Relaxed crystal structures

YRu2Ge2 (I4/mmm), relaxed in PBE:
{"group": "I4/mmm", "cell": {"a": 4.261, "c": 9.894}, "sites": [["Y", "2a", 0, 0, 0], ["Ru", "4d", 0, 0.5, 0.25], ["Ge", "4e", 0, 0, 0.3698]]}

YAgGe (P63mc), relaxed in PBE:
{"group": "P6_3mc", "cell": {"a": 4.502, "c": 7.304}, "sites": [["Y", "2a", 0, 0, 0.25], ["Ag", "2b", "1/3", "2/3", 0.035], ["Ge", "2b", "1/3", "2/3", 0.4543]]}

YPd2Ge (Pnma), relaxed in PBE:
{"group": "Pnma", "cell": {"a": 7.423, "b": 7.146, "c": 5.599}, "sites": [["Y", "4c", 0.0286, 0.25, 0.1437], ["Pd", "8d", 0.1815, 0.0519, 0.5889], ["Ge", "4c", 0.3799, 0.25, 0.8575]]}

Y2GeTe (R-3m), relaxed in PBE:
{"group": "R-3m", "cell": {"a": 4.243, "c": 21.326}, "sites": [["Ge", "3a", 0, 0, 0], ["Te", "3b", 0, 0, 0.5], ["Y", "6c", 0, 0, 0.26]]}

Y2GeTe (I41/amd), relaxed in PBE:
{"group": "I4_1/amd", "origin": 1, "cell": {"a": 6.038, "c": 12.139}, "sites": [["Ge", "4a", 0, 0, 0], ["Te", "4b", 0, 0, 0.5], ["Y", "8e", 0, 0, 0.2374]]}

Y2Zn2Ge2Te (R-3m), relaxed in PBE:
{"group": "R-3m", "cell": {"a": 4.241, "c": 31.378}, "sites": [["Te", "3a", 0, 0, 0], ["Y", "6c", 0, 0, 0.3975], ["Ge", "6c", 0, 0, 0.22], ["Zn", "6c", 0, 0, 0.1358]]}

Y3RuAl3Ge2 (P-62m), relaxed in PBE:
{"group": "P-62m", "cell": {"a": 6.988, "c": 4.248}, "sites": [["Y", "3g", 0.5834, 0, 0.5], ["Al", "3f", 0.2264, 0, 0], ["Ge", "2c", "1/3", "2/3", 0], ["Ru", "1b", 0, 0, 0.5]]}

YCdGe (P-62m), relaxed in PBE:
{"group": "P-62m", "cell": {"a": 7.424, "c": 4.267}, "sites": [["Y", "3g", 0.5993, 0, 0.5], ["Cd", "3f", 0.2542, 0, 0], ["Ge", "2c", "1/3", "2/3", 0], ["Ge", "1b", 0, 0, 0.5]]}

YZnGe (P-62m), relaxed in PBE:
{"group": "P-62m", "cell": {"a": 7.124, "c": 4.148}, "sites": [["Y", "3g", 0.5973, 0, 0.5], ["Zn", "3f", 0.2458, 0, 0], ["Ge", "2c", "1/3", "2/3", 0], ["Ge", "1b", 0, 0, 0.5]]}
